Relaxed surfaces of Ti8CN2 (C2/m)

Miller indices refer to the conventional cell with roughly a = 10.4 Å, b = 6.0 Å, c = 4.8 Å, beta = 90.0°. A slab's termination, or an adsorbate's site, needn't be the most stable one. Unless it was free, the lattice is the bulk crystal's, which may come from another functional.

A (20-1) slab (3 C, 6 N and 24 Ti atoms), relaxed in RPBE:
33
Lattice="6.1502 0 0 -3.0751 7.0871 0 0 0 24.7465" pbc="T T F"
Ti -1.525 7.01 7.531
Ti 1.525 7.01 7.531
N 1.536 3.45 8.756
N 4.615 3.45 8.756
Ti 0 4.835 8.801
C 3.075 7.002 8.834
Ti 0 2.06 8.947
Ti 3.075 2.076 8.86
Ti 3.075 4.853 8.881
Ti -1.528 6.972 10.284
Ti 1.528 6.972 10.284
Ti 1.562 3.507 10.921
Ti 4.589 3.507 10.921
Ti 0 1.357 12.312
Ti 3.075 1.374 12.35
C 3.075 3.479 12.373
Ti 0 5.601 12.435
Ti 3.075 5.584 12.397
N -1.538 7.023 12.373
N 1.538 7.023 12.373
Ti 1.562 3.451 13.825
Ti 4.589 3.451 13.825
Ti -1.547 7.073 14.462
Ti 1.547 7.073 14.462
Ti 0 4.899 15.8
Ti 0 2.124 15.945
Ti 3.075 2.106 15.866
Ti 3.075 4.882 15.886
C 0 7.043 15.912
N 1.536 3.509 15.991
N 4.615 3.509 15.991
Ti -1.55 7.036 17.215
Ti 1.55 7.036 17.215

A (20-1) slab with Cl added as an adsorbate (3 C, 1 Cl, 6 N and 24 Ti atoms), relaxed in RPBE with the first 20 atoms held:
34
Lattice="6.1502 0 0 -3.0751 7.0871 0 0 0 24.7465" pbc="T T F"
Ti -1.525 7.01 6.281
Ti 1.525 7.01 6.281
N 1.536 3.45 7.506
N 4.615 3.45 7.506
Ti 3.075 2.076 7.61
Ti 0 4.835 7.551
Ti 3.075 4.853 7.631
C 3.075 7.002 7.584
Ti 0 2.06 7.697
Ti -1.528 6.972 9.034
Ti 1.528 6.972 9.034
Ti 1.562 3.507 9.671
Ti 4.589 3.507 9.671
Ti 0 1.357 11.062
Ti 3.075 1.374 11.1
C 3.075 3.479 11.123
Ti 3.075 5.584 11.147
N -1.538 7.023 11.123
N 1.538 7.023 11.123
Ti 0 5.601 11.185
Ti 1.563 3.454 12.577
Ti 4.588 3.454 12.577
Ti -1.533 7.075 13.219
Ti 1.534 7.074 13.219
Ti 0 4.903 14.504
Ti 3.075 2.108 14.578
Ti 3.075 4.886 14.624
Ti 0 2.13 14.688
N 1.533 3.516 14.734
N 4.617 3.516 14.734
C 0 7.046 14.686
Ti -1.528 7.042 16.04
Ti 1.528 7.042 16.04
Cl 0 6.993 17.961

A (20-1) slab with Cl added as an adsorbate (3 C, 1 Cl, 6 N and 24 Ti atoms), relaxed in RPBE with the first 20 atoms held:
34
Lattice="6.1502 0 0 -3.0751 7.0871 0 0 0 24.7465" pbc="T T F"
Ti -1.525 7.01 6.281
Ti 1.525 7.01 6.281
N 1.536 3.45 7.506
N 4.615 3.45 7.506
Ti 3.075 2.076 7.61
Ti 0 4.835 7.551
Ti 3.075 4.853 7.631
C 3.075 7.002 7.584
Ti 0 2.06 7.697
Ti -1.528 6.972 9.034
Ti 1.528 6.972 9.034
Ti 1.562 3.507 9.671
Ti 4.589 3.507 9.671
Ti 0 1.357 11.062
Ti 3.075 1.374 11.1
C 3.075 3.479 11.123
Ti 3.075 5.584 11.147
N -1.538 7.023 11.123
N 1.538 7.023 11.123
Ti 0 5.601 11.185
Ti 1.565 3.449 12.576
Ti 4.586 3.449 12.576
Ti -1.535 7.066 13.219
Ti 1.534 7.066 13.218
Ti 0 2.128 14.623
Ti 3.075 2.098 14.617
Ti 0 4.904 14.56
Ti 3.075 4.875 14.575
N 1.535 3.508 14.731
N 4.616 3.508 14.731
C 0 7.046 14.672
Ti -1.535 7.034 16.036
Ti 1.536 7.034 16.035
Cl 3.075 6.959 17.95
